Relaxed structures from a DFT study of interstitial H near the interface of h-BN on monolayer MoS2

They can include metastable forms and reference structures, such as a clean host or a free molecule. Learned potentials proposed many of the starting structures, and made any amorphous part.

A periodic cell (B252HMo52N252S104, net moment 1 μB), relaxed in HSE06+D3(BJ):
661
Lattice="11.4385 19.8119 0 -11.4384 19.8119 0 0 0 16.3476" pbc="T T T"
S 0.667 3.647 1.547
S -2.417 4.412 1.547
S 2.869 5.936 1.547
S -0.213 6.7 1.548
S -3.294 7.461 1.547
S 1.988 8.986 1.549
S -1.092 9.748 1.55
S -4.172 10.506 1.548
S 4.184 11.269 1.55
S -8.134 14.318 1.548
S 8.586 15.842 1.548
S -9.013 17.366 1.547
S 7.705 18.891 1.549
S -6.81 19.651 1.549
S -9.892 20.41 1.546
S 9.903 21.173 1.547
S 6.823 21.937 1.549
S -7.69 22.697 1.548
S -2.415 24.222 1.55
S -5.493 24.985 1.547
S 5.944 24.985 1.547
S 2.869 25.747 1.548
S -0.213 26.51 1.548
S -3.295 27.272 1.546
S -6.372 28.033 1.547
S 5.067 28.033 1.546
S 1.988 28.797 1.546
S -1.093 29.557 1.546
S -4.173 30.317 1.547
S 4.186 31.08 1.547
S 1.105 31.843 1.546
S -1.973 32.603 1.546
S 0.225 34.892 1.546
S -0.653 37.939 1.546
S 1.105 12.034 1.554
S -1.971 12.794 1.554
S -5.051 13.555 1.551
S 6.384 13.554 1.55
S 3.301 14.32 1.557
S 0.226 15.082 1.562
S -2.848 15.843 1.558
S -5.93 16.605 1.551
S 5.503 16.606 1.554
S 2.422 17.367 1.562
S -0.652 18.127 1.563
S -3.729 18.89 1.555
S 4.624 19.651 1.555
S 1.545 20.409 1.559
S -1.533 21.171 1.556
S -4.612 21.936 1.551
S 3.746 22.696 1.552
S 0.667 23.457 1.552
Mo -1.095 3.141 3.08
Mo 1.108 5.427 3.08
Mo -1.974 6.191 3.08
Mo 3.308 7.714 3.08
Mo 0.228 8.476 3.081
Mo -2.853 9.237 3.081
Mo 5.506 9.998 3.081
Mo 2.426 10.761 3.084
Mo -0.653 11.523 3.085
Mo -3.733 12.283 3.084
Mo -6.814 13.046 3.081
Mo 4.625 13.046 3.085
Mo 1.545 13.81 3.091
Mo -1.533 14.571 3.091
Mo -4.612 15.333 3.086
Mo 6.827 15.333 3.083
Mo -7.694 16.096 3.081
Mo 3.745 16.097 3.091
Mo 0.665 16.858 3.096
Mo -2.412 17.62 3.093
Mo 9.027 17.62 3.081
Mo -5.492 18.382 3.085
Mo 5.947 18.383 3.085
Mo -8.573 19.143 3.08
Mo 2.866 19.143 3.092
Mo -0.214 19.905 3.093
Mo 11.225 19.904 3.079
Mo -3.293 20.668 3.087
Mo 8.145 20.668 3.081
Mo -6.373 21.429 3.082
Mo 5.066 21.429 3.084
Mo -9.452 22.189 3.08
Mo 1.987 22.19 3.087
Mo -1.095 22.953 3.085
Mo -4.175 23.716 3.082
Mo 7.264 23.716 3.081
Mo -7.252 24.477 3.08
Mo 4.187 24.477 3.082
Mo 1.108 25.24 3.082
Mo -1.974 26.003 3.081
Mo -5.053 26.764 3.08
Mo 6.385 26.764 3.08
Mo 3.308 27.526 3.08
Mo 0.228 28.288 3.079
Mo -2.853 29.049 3.079
Mo 5.506 29.81 3.08
Mo 2.426 30.573 3.079
Mo -0.653 31.335 3.079
Mo -3.733 32.095 3.08
Mo 1.545 33.622 3.079
Mo -1.533 34.383 3.079
Mo 0.666 36.67 3.079
S 0.667 3.647 4.612
S -2.416 4.412 4.613
S 2.869 5.936 4.613
S -0.213 6.699 4.613
S -3.295 7.46 4.614
S 1.988 8.983 4.615
S -1.093 9.744 4.615
S -4.174 10.503 4.615
S 4.186 11.266 4.616
S 1.105 12.028 4.619
S -1.973 12.788 4.619
S -5.054 13.552 4.616
S 6.388 13.552 4.615
S -8.137 14.317 4.613
S 3.305 14.316 4.621
S 0.225 15.077 4.626
S -2.853 15.841 4.623
S 8.59 15.842 4.614
S -5.935 16.605 4.617
S 5.51 16.605 4.619
S -9.015 17.366 4.614
S 2.427 17.367 4.627
S -0.654 18.129 4.628
S -3.735 18.892 4.621
S 7.709 18.891 4.615
S -6.814 19.652 4.615
S 4.63 19.654 4.62
S -9.893 20.411 4.613
S 1.547 20.414 4.624
S -1.536 21.177 4.622
S 9.905 21.174 4.613
S -4.616 21.939 4.616
S 6.826 21.938 4.615
S -7.692 22.698 4.613
S 3.749 22.699 4.617
S 0.667 23.462 4.617
S -2.417 24.226 4.615
S -5.494 24.986 4.614
S 5.946 24.987 4.614
S 2.869 25.749 4.614
S -0.213 26.513 4.613
S -3.295 27.273 4.613
S -6.372 28.033 4.614
S 5.066 28.033 4.613
S 1.988 28.797 4.612
S -1.092 29.558 4.612
S -4.172 30.316 4.613
S 4.184 31.079 4.613
S 1.105 31.843 4.612
S -1.971 32.603 4.612
S 0.226 34.891 4.612
S -0.652 37.939 4.613
B 0.047 1.091 7.923
N -1.042 2.034 7.947
N -2.676 6.749 7.934
B 2.496 7.221 7.932
B 0.046 7.692 7.948
N 3.858 7.694 7.896
B -2.405 8.164 7.914
N 1.407 8.164 7.93
B -4.856 8.637 7.883
N -1.043 8.636 7.92
N -3.494 9.109 7.89
B 4.131 9.109 7.89
B 1.68 9.58 7.9
N 5.494 9.582 7.886
B -0.771 10.052 7.894
N 3.042 10.052 7.895
B -3.222 10.525 7.902
N 0.591 10.523 7.886
B -5.672 10.997 7.922
N -1.86 10.996 7.893
B 5.766 10.997 7.921
N -4.311 11.469 7.93
B 3.316 11.468 7.914
N -6.761 11.94 7.946
B 0.864 11.939 7.886
N 4.677 11.94 7.945
B -1.588 12.412 7.901
N 2.226 12.411 7.908
N -0.226 12.883 7.885
N -2.678 13.355 7.936
B 2.499 13.826 7.927
B 0.047 14.298 7.89
B -2.405 14.77 7.932
N 1.409 14.769 7.901
N -1.044 15.241 7.895
B 1.681 16.184 7.9
N -8.395 16.655 7.933
B -0.771 16.656 7.884
N 3.043 16.655 7.925
B -3.222 17.127 7.926
N 0.591 17.127 7.867
B 8.216 17.127 7.93
B -5.673 17.598 7.945
N -1.861 17.6 7.887
B 5.765 17.598 7.943
N 9.577 17.599 7.894
B -8.124 18.07 7.913
N -4.312 18.071 7.926
B 3.314 18.07 7.906
N 7.127 18.07 7.927
B -10.575 18.543 7.882
N -6.762 18.542 7.918
B 0.863 18.542 7.876
N 4.676 18.542 7.914
N -9.213 19.015 7.89
B -1.588 19.015 7.883
N 2.226 19.015 7.881
B 9.851 19.015 7.89
B -4.039 19.486 7.897
N -0.226 19.488 7.878
B 7.4 19.486 7.899
N 11.213 19.488 7.886
B -6.49 19.958 7.894
N -2.677 19.959 7.89
B 4.948 19.958 7.891
N 8.762 19.958 7.895
B -8.941 20.431 7.903
N -5.128 20.43 7.886
B 2.497 20.43 7.897
N 6.31 20.43 7.885
N -7.58 20.902 7.895
B 0.047 20.902 7.917
N 3.859 20.902 7.889
N -10.03 21.375 7.932
B -2.404 21.374 7.913
N 1.408 21.375 7.926
B 9.035 21.374 7.917
B -4.855 21.845 7.889
N -1.042 21.846 7.943
B 6.583 21.845 7.889
B -7.308 22.318 7.905
N -3.493 22.317 7.911
B 4.131 22.318 7.901
N 7.946 22.317 7.912
N -5.945 22.789 7.891
N 5.493 22.789 7.888
N -8.397 23.261 7.942
N 3.041 23.261 7.938
B -3.22 23.732 7.932
B 8.218 23.732 7.933
B -5.673 24.204 7.898
B 5.766 24.204 7.897
B -8.125 24.676 7.939
N -4.31 24.675 7.909
B 3.313 24.676 7.937
N 7.128 24.675 7.909
N -6.763 25.147 7.904
N 4.675 25.147 7.903
B -4.038 26.09 7.907
B 7.401 26.09 7.907
B -6.49 26.562 7.891
N -2.676 26.561 7.933
B 4.948 26.562 7.89
N -5.128 27.033 7.879
B 2.496 27.033 7.931
N 6.311 27.033 7.879
B 0.046 27.504 7.947
N 3.858 27.505 7.895
B -2.405 27.976 7.913
N 1.407 27.976 7.929
B -4.856 28.449 7.883
N -1.043 28.448 7.919
N -3.494 28.921 7.89
B 4.131 28.921 7.89
B 1.68 29.392 7.9
N 5.494 29.393 7.886
B -0.771 29.864 7.895
N 3.042 29.864 7.895
B -3.222 30.337 7.903
N 0.591 30.335 7.887
N -1.86 30.808 7.894
N -4.311 31.281 7.93
B 3.316 31.28 7.916
B 0.864 31.751 7.889
B -1.588 32.224 7.904
N 2.226 32.223 7.912
N -0.226 32.695 7.889
N -2.678 33.167 7.94
B 2.499 33.638 7.932
B 0.047 34.11 7.897
B -2.406 34.582 7.937
N 1.409 34.581 7.908
N -1.044 35.053 7.903
B 1.681 35.996 7.906
B -0.771 36.468 7.89
N 0.591 36.939 7.878
B 1.68 2.978 7.96
B -0.77 3.449 7.98
N 0.591 3.92 7.998
N -1.859 4.391 7.977
B 0.863 5.335 7.991
B -1.587 5.806 7.972
N 2.224 5.807 7.966
N -0.226 6.278 7.989
B -4.039 12.884 7.957
B 7.399 12.884 7.958
B -6.489 13.355 7.978
B 4.949 13.355 7.976
N -5.128 13.826 7.995
N 6.31 13.827 7.995
N -7.578 14.297 7.976
N 3.86 14.297 7.971
B -4.856 15.241 7.987
B 6.582 15.241 7.987
B -7.306 15.712 7.97
N -3.495 15.713 7.96
B 4.132 15.712 7.965
N 7.943 15.713 7.964
N -5.945 16.184 7.986
N 5.493 16.184 7.984
B 1.68 22.789 7.957
B -0.77 23.26 7.977
N 0.591 23.732 7.995
N -1.859 24.203 7.976
B 0.863 25.147 7.99
B -1.587 25.618 7.971
N 2.224 25.619 7.965
N -0.226 26.09 7.988
N 3.317 11.463 11.247
N 0.864 11.937 11.246
B 4.678 11.936 11.247
N -1.587 12.409 11.246
B 2.227 12.406 11.238
N -4.04 12.879 11.247
B -0.225 12.881 11.242
B -2.679 13.35 11.237
N 4.952 13.35 11.243
B -5.13 13.823 11.247
N 2.502 13.818 11.219
B 6.313 13.823 11.247
N 0.047 14.296 11.228
B 3.863 14.293 11.226
N -2.41 14.764 11.219
B 1.414 14.763 11.206
N -4.859 15.238 11.243
B -1.049 15.237 11.205
N 6.586 15.238 11.247
B -3.497 15.71 11.225
N 4.138 15.708 11.219
B -5.947 16.183 11.247
N 1.696 16.17 11.182
B 5.497 16.182 11.237
N -0.789 16.648 11.18
B 3.048 16.65 11.206
N -3.228 17.126 11.218
N -5.676 17.598 11.248
B -1.866 17.596 11.205
N 5.767 17.598 11.246
B -4.314 18.07 11.237
N 3.315 18.07 11.227
B 4.676 18.541 11.241
N 0.868 18.561 11.179
N -1.587 19.013 11.227
B 2.227 19.02 11.204
N -4.039 19.485 11.246
B -0.224 19.492 11.204
B -2.676 19.956 11.241
N 4.95 19.957 11.245
N 2.501 20.434 11.217
N 0.047 20.907 11.217
B 3.862 20.903 11.236
N -2.404 21.372 11.246
B 1.41 21.376 11.224
B -1.043 21.847 11.237
N 4.134 22.318 11.246
N 1.682 22.79 11.242
N -0.77 23.261 11.248
B 3.044 23.261 11.246
B 0.592 23.732 11.247
N 0.047 1.088 11.254
B -1.043 2.032 11.254
N 1.681 2.975 11.254
N -0.77 3.447 11.254
B 0.592 3.918 11.254
B -1.859 4.39 11.254
N 0.864 5.333 11.254
N -1.587 5.805 11.254
B 2.226 5.805 11.254
B -0.225 6.277 11.254
B -2.676 6.749 11.254
N 2.498 7.22 11.254
N 0.047 7.692 11.255
B 3.86 7.691 11.254
N -2.404 8.164 11.254
B 1.409 8.163 11.254
N -4.855 8.636 11.254
B -1.042 8.635 11.255
B -3.493 9.107 11.254
N 4.133 9.106 11.254
N 1.681 9.578 11.253
B 5.494 9.578 11.253
B 3.043 10.049 11.252
N -0.77 10.05 11.254
N -3.221 10.522 11.253
B 0.592 10.522 11.252
N -5.673 10.993 11.253
B -1.859 10.994 11.252
N 5.767 10.992 11.252
B -4.312 11.465 11.252
B -6.763 11.937 11.253
N 7.402 12.88 11.251
N -6.491 13.352 11.252
B -7.58 14.296 11.252
N -7.309 15.711 11.252
B 7.946 15.711 11.251
B -8.397 16.654 11.253
N 8.218 17.126 11.252
B 9.579 17.598 11.253
N -8.125 18.07 11.254
B 7.128 18.07 11.251
N -10.575 18.541 11.253
B -6.764 18.542 11.252
B -9.214 19.013 11.254
N 9.851 19.013 11.253
N 7.4 19.485 11.253
B 11.213 19.485 11.253
N -6.49 19.957 11.253
B 8.762 19.957 11.254
N -8.941 20.428 11.254
B -5.128 20.428 11.252
B 6.311 20.429 11.251
B -7.579 20.9 11.254
B -10.03 21.372 11.254
N 9.034 21.372 11.254
N -4.856 21.843 11.255
N 6.584 21.844 11.252
N -7.306 22.315 11.255
B -3.494 22.315 11.252
B 7.945 22.315 11.253
B -5.945 22.787 11.255
B 5.495 22.788 11.251
B -8.396 23.258 11.254
N -3.222 23.73 11.254
N 8.217 23.731 11.254
N -5.672 24.202 11.255
B -1.86 24.203 11.252
N 5.767 24.203 11.253
N -8.123 24.673 11.254
B -4.311 24.673 11.254
N 3.316 24.676 11.252
B 7.129 24.674 11.254
B -6.762 25.145 11.255
N 0.864 25.147 11.252
B 4.677 25.146 11.253
N -1.587 25.618 11.254
B 2.226 25.618 11.252
N -4.038 26.089 11.254
B -0.225 26.09 11.253
N 7.401 26.089 11.254
N -6.489 26.56 11.254
B -2.677 26.561 11.254
N 4.95 26.561 11.253
B -5.127 27.032 11.254
N 2.498 27.033 11.253
B 6.311 27.033 11.254
N 0.047 27.505 11.254
B 3.86 27.504 11.253
N -2.404 27.976 11.254
B 1.409 27.976 11.253
N -4.855 28.446 11.254
B -1.042 28.448 11.253
B -3.493 28.919 11.253
N 4.132 28.919 11.253
N 1.681 29.391 11.253
B 5.494 29.391 11.253
N -0.77 29.863 11.253
B 3.042 29.863 11.253
N -3.22 30.333 11.253
B 0.592 30.334 11.253
B -1.859 30.806 11.253
B -4.309 31.277 11.252
N 3.314 31.277 11.253
N 0.864 31.749 11.253
N -1.586 32.22 11.252
B 2.225 32.221 11.253
B -0.225 32.692 11.252
B -2.675 33.164 11.252
N 2.497 33.636 11.253
N 0.047 34.108 11.253
N -2.403 34.579 11.252
B 1.408 34.579 11.253
B -1.042 35.051 11.253
N 1.68 35.995 11.253
N -0.77 36.467 11.253
B 0.591 36.938 11.253
B 0.591 17.126 11.359
H 0.589 17.129 12.742
B 1.682 2.974 14.547
B -0.768 3.445 14.527
N 0.593 3.917 14.51
N -1.857 4.388 14.53
B 0.865 5.331 14.517
B -1.585 5.802 14.536
N 2.226 5.803 14.541
N -0.224 6.274 14.519
B -4.037 12.88 14.548
B 7.401 12.88 14.544
B -6.487 13.351 14.526
B 4.951 13.351 14.531
N -5.126 13.823 14.51
N 6.312 13.823 14.508
N -7.576 14.294 14.528
N 3.862 14.294 14.549
B -4.854 15.237 14.522
B 6.584 15.237 14.516
B -7.304 15.708 14.535
N 7.945 15.709 14.538
N -5.943 16.18 14.52
N 5.494 16.18 14.527
B -0.768 23.257 14.531
N 0.593 23.728 14.511
N -1.857 24.199 14.53
B 0.865 25.143 14.516
B -1.585 25.614 14.535
N 2.226 25.615 14.54
N -0.224 26.086 14.518
B 0.049 1.087 14.583
N -1.04 2.03 14.559
N -2.674 6.746 14.574
B 2.499 7.218 14.575
B 0.048 7.689 14.559
N 3.86 7.69 14.61
B -2.403 8.161 14.593
N 1.409 8.161 14.577
B -4.854 8.634 14.622
N -1.041 8.633 14.587
N -3.492 9.105 14.615
B 4.134 9.105 14.614
B 1.682 9.576 14.606
N 5.496 9.578 14.618
B -0.769 10.048 14.613
N 3.044 10.049 14.61
B -3.22 10.521 14.602
N 0.593 10.52 14.621
B -5.67 10.993 14.582
N -1.858 10.993 14.613
B 5.768 10.993 14.582
N -4.309 11.465 14.573
B 3.318 11.464 14.591
N -6.759 11.937 14.557
B 0.866 11.935 14.627
N 4.679 11.936 14.559
B -1.587 12.408 14.613
N 2.228 12.407 14.605
N -0.224 12.88 14.638
N -2.676 13.352 14.576
B 2.502 13.821 14.605
B -2.405 14.766 14.601
N -3.493 15.709 14.563
B 4.134 15.707 14.565
N -8.394 16.651 14.572
N 3.045 16.65 14.641
B -3.222 17.123 14.609
B 8.217 17.123 14.573
B -5.671 17.595 14.562
B 5.766 17.594 14.568
N 9.579 17.596 14.609
B -8.122 18.067 14.592
N -4.31 18.067 14.59
B 3.317 18.067 14.647
N 7.128 18.067 14.577
B -10.573 18.539 14.622
N -6.76 18.538 14.586
N 4.677 18.538 14.607
N -9.211 19.011 14.615
B 9.852 19.011 14.614
B -4.037 19.482 14.619
B 7.401 19.482 14.606
N 11.214 19.484 14.619
B -6.488 19.954 14.612
N -2.674 19.954 14.634
B 4.95 19.954 14.622
N 8.763 19.955 14.61
B -8.939 20.427 14.603
N -5.126 20.425 14.622
B 2.499 20.428 14.637
N 6.312 20.426 14.62
N -7.577 20.898 14.611
B 0.049 20.9 14.619
N 3.861 20.898 14.623
N -10.028 21.371 14.575
B -2.401 21.37 14.602
N 1.41 21.371 14.599
B 9.037 21.37 14.589
B -4.853 21.841 14.618
N -1.039 21.841 14.573
B 6.585 21.842 14.616
B -7.306 22.314 14.602
N -3.49 22.313 14.597
B 4.133 22.314 14.605
N 7.947 22.313 14.593
N -5.943 22.785 14.617
B 1.682 22.786 14.554
N 5.495 22.785 14.615
N -8.395 23.257 14.566
N 3.043 23.257 14.567
B -3.218 23.728 14.574
B 8.22 23.728 14.573
B -5.67 24.2 14.609
B 5.768 24.2 14.607
B -8.123 24.672 14.569
N -4.308 24.671 14.597
B 3.316 24.672 14.567
N 7.13 24.671 14.597
N -6.761 25.143 14.603
N 4.677 25.144 14.601
B -4.036 26.086 14.6
B 7.403 26.086 14.6
B -6.488 26.558 14.615
N -2.674 26.557 14.573
B 4.95 26.559 14.614
N -5.126 27.029 14.627
B 2.499 27.03 14.574
N 6.313 27.03 14.627
B 0.048 27.501 14.558
N 3.86 27.502 14.61
B -2.402 27.972 14.592
N 1.409 27.973 14.576
B -4.853 28.445 14.623
N -1.041 28.444 14.586
N -3.492 28.917 14.616
B 4.133 28.917 14.615
B 1.682 29.388 14.605
N 5.496 29.39 14.618
B -0.769 29.86 14.611
N 3.044 29.861 14.61
B -3.22 30.333 14.602
N 0.593 30.332 14.618
N -1.858 30.804 14.61
N -4.309 31.277 14.573
B 3.318 31.276 14.588
B 0.866 31.748 14.615
B -1.587 32.22 14.6
N 2.228 32.219 14.593
N -0.224 32.691 14.615
N -2.676 33.163 14.563
B 2.501 33.634 14.572
B 0.048 34.106 14.607
B -2.404 34.578 14.566
N 1.411 34.577 14.596
N -1.042 35.049 14.601
B 1.683 35.992 14.599
B -0.769 36.464 14.614
N 0.593 36.936 14.626
B 0.048 14.293 14.664
N 1.412 14.765 14.666
N -1.043 15.238 14.673
B 1.689 16.175 14.71
B -0.776 16.65 14.727
N -1.859 17.595 14.683
B 0.867 18.546 14.736
B -1.586 19.012 14.674
N 2.227 19.011 14.687
N -0.223 19.484 14.693
N 0.594 17.123 14.785
